Relaxed structures from a DFT study of these cases:
- Al vacancy in LiAl (Fd-3m)
- Li on Al's site in LiAl (Fd-3m)
- Al on Li's site in LiAl (Fd-3m)
- Li vacancy in LiAl (Fd-3m)
- interstitial Li in LiAl (Fd-3m)
- interstitial Al in LiAl (Fd-3m)

They can include metastable forms and reference structures, such as a clean host or a free molecule. Learned potentials proposed many of the starting structures, and made any amorphous part.

A periodic cell (Al129Li128), relaxed in r2SCAN:
257
Lattice="0 12.6885 12.6885 12.6885 0 12.6885 12.6885 12.6885 0" pbc="T T T"
Li 12.701 12.67 0.058
Al 3.934 3.576 0.762
Li 1.864 1.808 1.323
Li 7.958 7.947 1.55
Li 11.128 11.112 1.602
Li 5.132 5.235 1.96
Li 0.025 3.115 3.136
Al 12.755 12.757 3.108
Li 9.532 6.387 3.237
Li 6.373 9.513 3.201
Al 9.541 9.553 3.173
Li 15.784 12.639 3.175
Al 3.272 3.225 3.266
Al 6.522 6.526 3.35
Li 14.247 11.108 4.742
Al 11.146 11.163 4.721
Li 11.118 14.256 4.746
Li 4.773 1.519 4.78
Li 1.563 4.738 4.768
Li 7.938 4.694 4.766
Al 4.833 4.816 4.799
Li 4.722 7.947 4.786
Al 8.02 8.036 4.848
Li 11.082 7.97 4.792
Li 7.923 11.131 4.751
Al 14.314 14.288 4.773
Li 3.22 3.194 6.334
Al 3.172 6.335 6.346
Li 12.647 6.375 6.339
Li 15.863 9.53 6.338
Al 12.689 9.553 6.331
Al 9.519 12.695 6.347
Al 12.694 15.846 6.346
Li 9.516 15.851 6.344
Li 12.686 19.019 6.345
Al 6.35 3.164 6.355
Al 9.522 6.327 6.35
Li 6.409 6.387 6.36
Al 6.345 9.553 6.369
Li 9.531 9.667 6.359
Li 12.713 12.704 6.359
Al 15.855 12.669 6.351
Li 7.937 1.587 7.934
Al 7.936 4.742 7.934
Li 11.11 4.717 7.938
Li 4.786 4.777 7.922
Li 1.587 7.917 7.928
Al 4.754 7.926 7.918
Li 7.965 7.97 7.91
Al 11.042 8.013 7.87
Li 14.304 7.958 7.906
Li 11.121 11.14 7.949
Al 14.281 11.101 7.939
Li 17.45 11.097 7.934
Li 7.918 14.256 7.946
Al 11.103 14.277 7.931
Li 14.298 14.285 7.928
Al 17.451 14.263 7.928
Li 11.105 17.43 7.933
Al 14.278 17.436 7.928
Li 4.774 11.112 7.956
Al 7.893 11.163 7.974
Al 12.56 6.503 9.388
Al 9.522 3.169 9.517
Li 3.175 6.34 9.51
Al 6.358 6.358 9.506
Li 9.511 6.375 9.475
Al 3.177 9.495 9.503
Li 6.351 9.485 9.506
Li 12.672 9.523 9.5
Al 15.864 9.516 9.521
Al 9.503 9.553 9.517
Li 3.23 12.67 9.529
Li 9.531 12.704 9.541
Al 12.697 12.704 9.525
Li 15.863 12.687 9.52
Al 19.039 12.686 9.514
Li 6.308 15.803 9.541
Al 9.518 15.846 9.522
Li 12.692 15.854 9.52
Al 15.874 15.864 9.515
Li 19.032 15.854 9.516
Li 9.517 19.019 9.514
Al 12.689 19.019 9.517
Li 12.681 22.188 9.509
Al 6.28 12.757 9.583
Li 13.99 5.213 10.818
Al 11.091 4.808 11.048
Li 11.079 1.518 11.083
Li 7.937 4.771 11.082
Li 4.761 7.923 11.101
Al 7.944 7.931 11.106
Al 14.275 7.949 11.102
Li 17.413 7.921 11.129
Li 11.078 7.958 11.132
Al 4.762 11.039 11.092
Li 1.568 11.064 11.084
Li 7.914 11.108 11.075
Al 11.112 11.101 11.109
Li 14.267 11.095 11.095
Al 17.453 11.103 11.099
Li 20.613 11.09 11.099
Al 7.945 14.288 11.142
Li 11.1 14.285 11.125
Al 14.283 14.282 11.111
Li 17.447 14.27 11.106
Al 20.625 14.267 11.101
Li 7.94 17.427 11.079
Al 11.1 17.436 11.106
Li 14.276 17.442 11.104
Al 17.456 17.453 11.098
Li 11.1 20.605 11.104
Al 14.273 20.607 11.101
Li 4.495 14.496 11.38
Li 14.999 3.644 11.827
Li 9.536 3.191 12.642
Al 12.594 3.18 12.623
Li 6.347 12.639 12.612
Al 15.893 6.232 12.72
Li 6.353 6.343 12.688
Al 9.519 6.341 12.684
Al 6.36 9.5 12.683
Li 9.51 9.53 12.691
Al 12.693 9.516 12.692
Li 15.864 9.538 12.691
Al 19.027 9.509 12.684
Al 3.176 12.518 12.692
Al 9.523 12.669 12.683
Li 12.693 12.687 12.691
Al 15.863 12.681 12.691
Li 19.033 12.687 12.69
Al 22.195 12.665 12.692
Li 9.506 15.882 12.736
Al 12.687 15.864 12.702
Li 15.864 15.872 12.692
Al 19.036 15.863 12.68
Al 9.518 19.023 12.688
Li 12.682 19.028 12.691
Al 15.863 19.028 12.691
Al 12.676 22.184 12.693
Li 15.86 22.189 12.688
Li 12.668 6.33 12.753
Al 6.438 15.913 12.788
Al 14.269 4.662 14.239
Li 14.301 7.921 14.241
Al 23.766 14.279 14.244
Li 11.067 4.738 14.296
Li 7.936 7.922 14.273
Al 11.099 7.928 14.275
Al 17.464 7.941 14.291
Li 4.785 11.051 14.302
Al 7.937 11.09 14.277
Li 11.106 11.097 14.278
Al 14.271 11.103 14.281
Li 17.458 11.09 14.286
Al 20.61 11.094 14.273
Al 4.787 14.024 14.304
Li 7.953 14.208 14.289
Al 11.1 14.263 14.278
Li 14.278 14.27 14.275
Al 17.443 14.279 14.271
Li 20.626 14.284 14.254
Li 17.45 17.445 14.278
Al 20.624 17.438 14.272
Al 7.971 17.505 14.349
Li 11.094 17.466 14.302
Al 14.27 17.453 14.284
Al 11.09 20.615 14.27
Li 14.273 20.612 14.278
Al 17.452 20.612 14.28
Al 14.264 23.728 14.278
Al 12.698 6.32 15.83
Li 22.194 12.698 15.839
Li 6.267 15.811 15.783
Li 15.792 6.308 15.858
Al 9.523 9.502 15.859
Li 12.693 9.5 15.855
Al 15.856 9.509 15.855
Al 6.391 12.636 15.907
Li 9.523 12.67 15.883
Al 12.686 12.686 15.866
Li 15.862 12.687 15.861
Al 19.027 12.698 15.855
Al 22.2 15.844 15.864
Al 9.527 15.853 15.867
Li 12.688 15.854 15.86
Al 15.852 15.863 15.863
Li 19.033 15.853 15.861
Al 12.678 19.047 15.875
Li 15.86 19.031 15.869
Al 19.036 19.026 15.864
Li 22.202 19.026 15.867
Li 12.678 22.174 15.868
Al 15.855 22.189 15.876
Li 19.051 22.189 15.879
Li 11.109 7.907 17.44
Al 14.273 7.915 17.442
Al 11.103 11.084 17.449
Li 14.271 11.09 17.44
Al 17.445 11.094 17.437
Al 20.619 14.269 17.447
Li 20.617 17.434 17.445
Al 23.806 17.427 17.432
Li 7.961 11.064 17.478
Al 7.938 14.28 17.454
Li 11.107 14.276 17.454
Al 14.273 14.267 17.452
Li 17.426 14.284 17.454
Al 11.106 17.43 17.452
Al 17.444 17.438 17.452
Li 14.254 17.459 17.453
Al 14.278 20.619 17.46
Li 17.445 20.61 17.452
Al 20.626 20.605 17.454
Al 17.449 23.778 17.454
Al 12.691 9.496 19.027
Li 15.854 9.522 19.04
Li 6.367 12.67 19.039
Al 9.522 12.686 19.038
Li 12.675 12.665 19.027
Al 15.864 12.665 19.023
Li 19.011 12.698 19.022
Li 9.529 15.844 19.045
Al 19.036 15.844 19.028
Al 12.689 15.858 19.038
Al 15.856 19.029 19.035
Li 19.039 19.026 19.03
Al 22.207 19.009 19.035
Al 19.031 22.19 19.039
Li 22.213 22.173 19.041
Li 15.814 15.88 19.053
Li 11.093 11.074 20.61
Al 14.275 11.087 20.616
Li 14.256 14.206 20.595
Al 11.109 14.269 20.626
Al 17.416 14.279 20.594
Li 17.468 17.427 20.584
Al 20.604 17.427 20.634
Al 14.22 17.496 20.607
Al 17.447 20.616 20.615
Li 20.612 20.596 20.625
Al 23.791 20.599 20.619
Al 20.622 23.773 20.619
Al 15.795 15.868 22.11
Al 12.67 12.646 22.186
Li 15.925 19.019 22.184
Al 19.002 19.009 22.214
Li 19.027 22.189 22.21
Al 22.199 22.184 22.207
Li 22.199 25.354 22.191
Li 12.745 15.813 22.262
Al 14.262 14.11 23.778
Al 17.411 17.351 23.786
Al 20.614 20.604 23.789
Al 23.788 23.775 23.791
Li 19.03 18.997 25.309
Li 22.212 22.21 25.371

A periodic cell (Al128Li127), relaxed in r2SCAN:
255
Lattice="0 12.6885 12.6885 12.6885 0 12.6885 12.6885 12.6885 0" pbc="T T T"
Li 6.333 6.333 -0.001
Li 9.527 9.527 -0.001
Li 0.147 0.147 0.147
Li 3.025 3.025 0.147
Li 4.728 4.728 1.577
Li 7.93 7.93 1.587
Li 11.132 11.132 1.577
Li 3.025 0.147 3.025
Li 0.147 3.025 3.025
Al 3.134 3.134 3.134
Al 12.726 12.726 3.134
Li 6.351 3.179 3.179
Al 6.337 6.337 3.169
Li 9.516 6.345 3.172
Li 3.179 6.351 3.179
Li 6.345 9.516 3.172
Al 9.523 9.523 3.169
Li 12.682 9.51 3.179
Li 9.51 12.682 3.179
Li 4.728 1.577 4.728
Li 1.577 4.728 4.728
Al 4.741 4.741 4.741
Al 11.119 11.119 4.741
Li 14.283 11.132 4.728
Li 11.132 14.283 4.728
Li 7.93 4.76 4.76
Li 4.76 7.93 4.76
Al 7.93 7.93 4.755
Li 11.1 7.931 4.76
Li 7.931 11.1 4.76
Al 14.275 14.275 4.802
Li 6.333 -0.001 6.333
Al 6.337 3.169 6.337
Li 9.516 3.172 6.345
Li -0.001 6.333 6.333
Al 3.169 6.337 6.337
Li 6.335 6.335 6.335
Al 9.516 6.345 6.345
Li 12.689 6.345 6.345
Li 3.172 9.516 6.345
Al 6.345 9.516 6.345
Li 9.526 9.526 6.335
Al 12.691 9.523 6.337
Li 15.862 9.527 6.333
Li 6.345 12.689 6.345
Al 9.523 12.691 6.337
Li 9.527 15.862 6.333
Li 3.179 3.179 6.351
Li 12.682 12.682 6.351
Al 15.861 12.688 6.356
Al 12.688 15.861 6.356
Li 7.93 1.587 7.93
Li 4.76 4.76 7.93
Al 7.93 4.755 7.93
Li 11.1 4.76 7.931
Li 1.587 7.93 7.93
Al 4.755 7.93 7.93
Li 7.93 7.93 7.93
Al 11.106 7.93 7.93
Li 14.274 7.93 7.93
Li 4.76 11.1 7.931
Al 7.93 11.106 7.93
Li 11.1 11.1 7.93
Al 14.275 11.1 7.933
Li 17.446 11.103 7.932
Li 7.93 14.274 7.93
Al 11.1 14.275 7.933
Li 14.275 14.275 7.925
Al 17.449 14.274 7.933
Li 11.103 17.446 7.932
Al 14.274 17.449 7.933
Li 9.527 -0.001 9.527
Li 6.345 3.172 9.516
Al 9.523 3.169 9.523
Li 12.682 3.179 9.51
Li 3.172 6.345 9.516
Al 6.345 6.345 9.516
Li 9.526 6.335 9.526
Al 12.691 6.337 9.523
Li 15.862 6.333 9.527
Li -0.001 9.527 9.527
Al 3.169 9.523 9.523
Li 6.335 9.526 9.526
Al 9.516 9.516 9.516
Li 12.689 9.516 9.516
Al 15.86 9.516 9.516
Li 3.179 12.682 9.51
Al 6.337 12.691 9.523
Li 9.516 12.689 9.516
Al 12.688 12.688 9.517
Li 15.86 12.689 9.514
Al 19.033 12.689 9.516
Li 6.333 15.862 9.527
Al 9.516 15.86 9.516
Li 12.689 15.86 9.514
Al 15.861 15.861 9.517
Al 12.689 19.033 9.516
Li 11.132 1.577 11.132
Al 11.119 4.741 11.119
Li 14.283 4.728 11.132
Li 7.931 4.76 11.1
Li 4.76 7.931 11.1
Al 7.93 7.93 11.106
Li 11.1 7.93 11.1
Al 14.275 7.933 11.1
Li 17.446 7.932 11.103
Li 1.577 11.132 11.132
Al 4.741 11.119 11.119
Li 7.93 11.1 11.1
Al 11.102 11.102 11.102
Li 14.275 11.102 11.102
Al 17.447 11.102 11.102
Li 20.617 11.103 11.103
Li 4.728 14.283 11.132
Al 7.933 14.275 11.1
Li 11.102 14.275 11.102
Al 14.275 14.275 11.103
Li 17.448 14.274 11.102
Al 20.616 14.274 11.1
Li 7.932 17.446 11.103
Al 11.102 17.447 11.102
Li 14.274 17.448 11.102
Al 17.447 17.447 11.102
Li 11.103 20.617 11.103
Al 14.274 20.616 11.1
Al 12.726 3.134 12.726
Li 9.51 3.179 12.682
Li 6.345 6.345 12.689
Al 9.523 6.337 12.691
Li 12.682 6.351 12.682
Al 15.861 6.356 12.688
Li 3.179 9.51 12.682
Al 6.337 9.523 12.691
Li 9.516 9.516 12.689
Al 12.688 9.517 12.688
Li 15.86 9.514 12.689
Al 19.033 9.516 12.689
Al 3.134 12.726 12.726
Li 6.351 12.682 12.682
Al 9.517 12.688 12.688
Li 12.688 12.688 12.688
Al 15.861 12.688 12.688
Li 19.035 12.689 12.689
Al 22.194 12.688 12.688
Al 6.356 15.861 12.688
Li 9.514 15.86 12.689
Al 12.688 15.861 12.688
Li 15.861 15.861 12.688
Al 19.032 15.861 12.688
Al 9.516 19.033 12.689
Li 12.689 19.035 12.689
Al 15.861 19.032 12.688
Al 12.688 22.194 12.688
Li 11.132 4.728 14.283
Al 14.275 4.802 14.275
Li 7.93 7.93 14.274
Al 11.1 7.933 14.275
Li 14.275 7.925 14.275
Al 17.449 7.933 14.274
Li 4.728 11.132 14.283
Al 7.933 11.1 14.275
Li 11.102 11.102 14.275
Al 14.275 11.103 14.275
Li 17.448 11.102 14.274
Al 20.616 11.1 14.274
Al 4.802 14.275 14.275
Li 7.925 14.275 14.275
Al 11.103 14.275 14.275
Li 14.275 14.275 14.275
Al 17.446 14.275 14.275
Li 20.624 14.275 14.275
Al 23.747 14.275 14.275
Al 7.933 17.449 14.274
Li 11.102 17.448 14.274
Al 14.275 17.446 14.275
Li 17.448 17.448 14.275
Al 20.616 17.449 14.275
Al 11.1 20.616 14.274
Li 14.275 20.624 14.275
Al 17.449 20.616 14.275
Al 14.275 23.747 14.275
Li 9.527 6.333 15.862
Al 12.688 6.356 15.861
Li 6.333 9.527 15.862
Al 9.516 9.516 15.86
Li 12.689 9.514 15.86
Al 15.861 9.517 15.861
Al 6.356 12.688 15.861
Li 9.514 12.689 15.86
Al 12.688 12.688 15.861
Li 15.861 12.688 15.861
Al 19.032 12.688 15.861
Al 9.517 15.861 15.861
Li 12.688 15.861 15.861
Al 15.861 15.861 15.861
Li 19.035 15.86 15.86
Al 22.194 15.861 15.861
Al 12.688 19.032 15.861
Li 15.86 19.035 15.86
Al 19.033 19.033 15.86
Al 15.861 22.194 15.861
Li 11.103 7.932 17.446
Al 14.274 7.933 17.449
Li 7.932 11.103 17.446
Al 11.102 11.102 17.447
Li 14.274 11.102 17.448
Al 17.447 11.102 17.447
Al 7.933 14.274 17.449
Li 11.102 14.274 17.448
Al 14.275 14.275 17.446
Li 17.448 14.275 17.448
Al 20.616 14.275 17.449
Al 11.102 17.447 17.447
Li 14.275 17.448 17.448
Al 17.447 17.447 17.447
Li 20.617 17.446 17.446
Al 23.819 17.418 17.418
Al 14.275 20.616 17.449
Li 17.446 20.617 17.446
Al 20.619 20.619 17.445
Al 17.418 23.819 17.418
Al 12.689 9.516 19.033
Al 9.516 12.689 19.033
Li 12.689 12.689 19.035
Al 15.861 12.688 19.032
Al 12.688 15.861 19.032
Li 15.86 15.86 19.035
Al 19.033 15.86 19.033
Al 15.86 19.033 19.033
Li 19.034 19.034 19.034
Al 22.213 19.024 19.024
Al 19.024 22.213 19.024
Li 22.204 22.204 19.034
Li 11.103 11.103 20.617
Al 14.274 11.1 20.616
Al 11.1 14.274 20.616
Li 14.275 14.275 20.624
Al 17.449 14.275 20.616
Al 14.275 17.449 20.616
Li 17.446 17.446 20.617
Al 20.619 17.445 20.619
Al 17.445 20.619 20.619
Li 20.619 20.619 20.619
Al 23.792 20.619 20.619
Al 20.619 23.792 20.619
Al 12.688 12.688 22.194
Al 15.861 15.861 22.194
Al 19.024 19.024 22.213
Li 22.204 19.034 22.204
Li 19.034 22.204 22.204
Al 22.213 22.213 22.213
Al 14.275 14.275 23.747
Al 17.418 17.418 23.819
Al 20.619 20.619 23.792
Al 23.819 23.819 23.819

A periodic cell (Al127Li128), relaxed in r2SCAN:
255
Lattice="0 12.6885 12.6885 12.6885 0 12.6885 12.6885 12.6885 0" pbc="T T T"
Li 3.149 3.149 0.022
Li 6.367 6.367 0.022
Li 4.758 4.758 1.502
Li 1.568 1.568 1.568
Li 7.948 7.948 1.568
Li 11.102 11.102 1.604
Li 3.149 0.022 3.149
Li 0.022 3.149 3.149
Al 3.144 3.144 3.144
Al 6.372 6.372 3.144
Li 9.495 6.367 3.149
Li 6.367 9.495 3.149
Al 9.51 9.51 3.192
Li 12.685 9.52 3.173
Li 9.52 12.685 3.173
Al 12.695 12.695 3.192
Li 5.896 3.621 3.621
Li 3.621 5.896 3.621
Li 4.758 1.502 4.758
Li 1.502 4.758 4.758
Li 8.014 4.758 4.758
Al 7.893 7.893 4.783
Li 11.101 7.931 4.756
Li 4.758 8.014 4.758
Li 7.931 11.101 4.756
Al 11.102 11.102 4.759
Li 14.274 11.103 4.756
Li 11.103 14.274 4.756
Al 14.312 14.312 4.783
Li 3.621 3.621 5.896
Li 5.896 5.896 5.896
Al 9.537 6.346 6.346
Li 12.684 6.343 6.343
Al 6.346 9.537 6.346
Li 9.491 9.491 6.339
Al 12.689 9.516 6.343
Li 15.862 9.521 6.343
Li 6.343 12.684 6.343
Al 9.516 12.689 6.343
Li 12.714 12.714 6.339
Al 15.859 12.668 6.346
Li 9.521 15.862 6.343
Al 12.668 15.859 6.346
Li 6.367 0.022 6.367
Al 6.372 3.144 6.372
Li 9.495 3.149 6.367
Li 0.022 6.367 6.367
Al 3.144 6.372 6.372
Li 3.149 9.495 6.367
Li 7.824 7.824 7.824
Li 14.381 14.381 7.824
Li 7.948 1.568 7.948
Al 7.893 4.783 7.893
Li 11.101 4.756 7.931
Li 1.568 7.948 7.948
Al 4.783 7.893 7.893
Al 11.108 7.928 7.928
Li 14.273 7.932 7.932
Li 4.756 11.101 7.931
Al 7.928 11.108 7.928
Li 11.102 11.102 7.928
Al 14.276 11.096 7.928
Li 17.449 11.103 7.931
Li 7.932 14.273 7.932
Al 11.096 14.276 7.928
Al 17.422 14.312 7.893
Li 11.103 17.449 7.931
Al 14.312 17.422 7.893
Li 4.758 4.758 8.014
Li 6.367 3.149 9.495
Al 9.51 3.192 9.51
Li 12.685 3.173 9.52
Al 6.346 6.346 9.537
Li 9.491 6.339 9.491
Al 12.689 6.343 9.516
Li 15.862 6.343 9.521
Li 3.149 6.367 9.495
Al 3.192 9.51 9.51
Li 6.339 9.491 9.491
Al 9.498 9.498 9.498
Li 12.689 9.516 9.516
Al 15.862 9.516 9.516
Li 19.032 9.52 9.52
Li 3.173 12.685 9.52
Al 6.343 12.689 9.516
Li 9.516 12.689 9.516
Al 12.707 12.707 9.498
Li 15.865 12.714 9.491
Al 19.013 12.695 9.51
Li 6.343 15.862 9.521
Al 9.516 15.862 9.516
Li 12.714 15.865 9.491
Al 15.859 15.859 9.537
Li 9.52 19.032 9.52
Al 12.695 19.013 9.51
Li 11.102 1.604 11.102
Li 7.931 4.756 11.101
Al 11.102 4.759 11.102
Li 14.274 4.756 11.103
Li 4.756 7.931 11.101
Al 7.928 7.928 11.108
Li 11.102 7.928 11.102
Al 14.276 7.928 11.096
Li 17.449 7.931 11.103
Li 1.604 11.102 11.102
Al 4.759 11.102 11.102
Li 7.928 11.102 11.102
Al 11.102 11.102 11.102
Li 14.277 11.102 11.102
Al 17.446 11.102 11.102
Li 20.601 11.102 11.102
Li 4.756 14.274 11.103
Al 7.928 14.276 11.096
Li 11.102 14.277 11.102
Al 14.276 14.276 11.108
Li 17.449 14.274 11.101
Al 20.62 14.273 11.097
Li 7.931 17.449 11.103
Al 11.102 17.446 11.102
Li 14.274 17.449 11.101
Al 17.447 17.447 11.101
Li 11.102 20.601 11.102
Al 14.273 20.62 11.097
Li 9.52 3.173 12.685
Al 12.695 3.192 12.695
Li 6.343 6.343 12.684
Al 9.516 6.343 12.689
Li 12.714 6.339 12.714
Al 15.859 6.346 12.668
Li 3.173 9.52 12.685
Al 6.343 9.516 12.689
Li 9.516 9.516 12.689
Al 12.707 9.498 12.707
Li 15.865 9.491 12.714
Al 19.013 9.51 12.695
Al 3.192 12.695 12.695
Li 6.339 12.714 12.714
Al 9.498 12.707 12.707
Li 12.689 12.689 12.689
Al 15.862 12.689 12.689
Li 19.032 12.685 12.685
Al 22.208 12.686 12.686
Al 6.346 15.859 12.668
Li 9.491 15.865 12.714
Al 12.689 15.862 12.689
Li 15.862 15.862 12.684
Al 19.034 15.86 12.69
Al 9.51 19.013 12.695
Li 12.685 19.032 12.685
Al 15.86 19.034 12.69
Al 12.686 22.208 12.686
Li 11.103 4.756 14.274
Al 14.312 4.783 14.312
Li 7.932 7.932 14.273
Al 11.096 7.928 14.276
Al 17.422 7.893 14.312
Li 4.756 11.103 14.274
Al 7.928 11.096 14.276
Li 11.102 11.102 14.277
Al 14.276 11.108 14.276
Li 17.449 11.101 14.274
Al 20.62 11.097 14.273
Al 4.783 14.312 14.312
Al 11.108 14.276 14.276
Li 14.273 14.273 14.273
Al 17.447 14.274 14.274
Li 20.62 14.274 14.274
Al 23.796 14.273 14.273
Al 7.893 17.422 14.312
Li 11.101 17.449 14.274
Al 14.274 17.447 14.274
Li 17.447 17.447 14.272
Al 20.619 17.446 14.274
Al 11.097 20.62 14.273
Li 14.274 20.62 14.274
Al 17.446 20.619 14.274
Al 14.273 23.796 14.273
Li 14.381 7.824 14.381
Li 7.824 14.381 14.381
Li 9.521 6.343 15.862
Al 12.668 6.346 15.859
Li 6.343 9.521 15.862
Al 9.516 9.516 15.862
Li 12.714 9.491 15.865
Al 15.859 9.537 15.859
Al 6.346 12.668 15.859
Li 9.491 12.714 15.865
Al 12.689 12.689 15.862
Li 15.862 12.684 15.862
Al 19.034 12.69 15.86
Al 9.537 15.859 15.859
Li 12.684 15.862 15.862
Al 15.861 15.861 15.861
Li 19.033 15.86 15.86
Al 22.203 15.86 15.86
Al 12.69 19.034 15.86
Li 15.86 19.033 15.86
Al 19.032 19.032 15.861
Al 15.86 22.203 15.86
Li 11.103 7.931 17.449
Al 14.312 7.893 17.422
Li 7.931 11.103 17.449
Al 11.102 11.102 17.446
Li 14.274 11.101 17.449
Al 17.447 11.101 17.447
Al 7.893 14.312 17.422
Li 11.101 14.274 17.449
Al 14.274 14.274 17.447
Li 17.447 14.272 17.447
Al 20.619 14.274 17.446
Al 11.101 17.447 17.447
Li 14.272 17.447 17.447
Al 17.447 17.447 17.447
Li 20.621 17.447 17.447
Al 23.793 17.447 17.447
Al 14.274 20.619 17.446
Li 17.447 20.621 17.447
Al 20.619 20.619 17.447
Al 17.447 23.793 17.447
Li 9.52 9.52 19.032
Al 12.695 9.51 19.013
Al 9.51 12.695 19.013
Li 12.685 12.685 19.032
Al 15.86 12.69 19.034
Al 12.69 15.86 19.034
Li 15.86 15.86 19.033
Al 19.032 15.861 19.032
Al 15.861 19.032 19.032
Li 19.033 19.033 19.033
Al 22.203 19.034 19.034
Al 19.034 22.203 19.034
Li 11.102 11.102 20.601
Al 14.273 11.097 20.62
Al 11.097 14.273 20.62
Li 14.274 14.274 20.62
Al 17.446 14.274 20.619
Al 14.274 17.446 20.619
Li 17.447 17.447 20.621
Al 20.619 17.447 20.619
Al 17.447 20.619 20.619
Li 20.62 20.62 20.62
Al 23.796 20.62 20.62
Al 20.62 23.796 20.62
Al 12.686 12.686 22.208
Al 15.86 15.86 22.203
Al 19.034 19.034 22.203
Al 22.208 22.208 22.208
Li 25.37 22.211 22.211
Li 22.211 25.37 22.211
Al 14.273 14.273 23.796
Al 17.447 17.447 23.793
Al 20.62 20.62 23.796
Al 23.791 23.791 23.791
Li 22.211 22.211 25.37
Li 25.37 25.37 25.37
